Relaxed crystal structures

Hg2Re3O12 (P-3), relaxed in r2SCAN:
{"group": "P-3", "cell": {"a": 9.521, "c": 9.743}, "sites": [["Hg", "2d", "1/3", "2/3", 0.0655], ["Hg", "2c", 0, 0, 0.3696], ["Re", "6g", 0.9503, 0.3183, 0.2069], ["O", "6g", 0.8006, 0.2422, 0.0805], ["O", "6g", 0.861, 0.2985, 0.362], ["O", "6g", 0.0895, 0.5226, 0.1779], ["O", "6g", 1.049, 0.2065, 0.2092]]}

Lu2W3O12 (R3), relaxed in r2SCAN:
{"group": "R3", "cell": {"a": 6.188, "c": 34.173}, "sites": [["Lu", "3a", 0, 0, 0], ["Lu", "3a", 0, 0, 0.4993], ["W", "3a", 0, 0, 0.3828], ["W", "3a", 0, 0, 0.6148], ["W", "3a", 0, 0, 0.1469], ["O", "3a", 0, 0, 0.4351], ["O", "3a", 0, 0, 0.5626], ["O", "3a", 0, 0, 0.0967], ["O", "9b", 0.1824, 0.3564, 0.0318], ["O", "9b", 0.8213, 0.6474, 0.9647], ["O", "9b", 0.0427, 0.2927, 0.1643]]}

In2W3O12 (Pm), relaxed in r2SCAN:
{"group": "Pm", "cell": {"a": 7.123, "b": 6.08, "c": 8.387, "beta": 97.54}, "sites": [["In", "1a", 0.077, 0, 0.187], ["In", "1b", 0.5245, 0.5, 0.7648], ["W", "1a", 0.5676, 0, 0.0455], ["W", "1b", 0.0343, 0.5, 0.8884], ["W", "1b", 0.2789, 0.5, 0.3542], ["O", "1a", 0.3712, 0, 0.1526], ["O", "1a", 0.7775, 0, 0.1847], ["O", "2c", 0.5617, 0.232, 0.9169], ["O", "1b", 0.2278, 0.5, 0.7729], ["O", "1b", 0.8205, 0.5, 0.7525], ["O", "2c", 0.0342, 0.2575, 0.0052], ["O", "2c", 0.1355, 0.2581, 0.3559], ["O", "1b", 0.4688, 0.5, 0.5206], ["O", "1b", 0.3795, 0.5, 0.178]]}

Lu2W3O12 (Pm), relaxed in r2SCAN:
{"group": "Pm", "cell": {"a": 7.265, "b": 6.206, "c": 8.83, "beta": 98.2}, "sites": [["Lu", "1a", 0.077, 0, 0.187], ["Lu", "1b", 0.5159, 0.5, 0.7757], ["W", "1a", 0.5619, 0, 0.0433], ["W", "1b", 0.0288, 0.5, 0.898], ["W", "1b", 0.29, 0.5, 0.3595], ["O", "1a", 0.3684, 0, 0.1425], ["O", "1a", 0.7718, 0, 0.1733], ["O", "2c", 0.5536, 0.2269, 0.9197], ["O", "1b", 0.219, 0.5, 0.791], ["O", "1b", 0.8157, 0.5, 0.7707], ["O", "2c", 0.0356, 0.2643, 1.0118], ["O", "2c", 0.149, 0.2618, 0.3481], ["O", "1b", 0.4507, 0.5, 0.5359], ["O", "1b", 0.4142, 0.5, 0.2066]]}
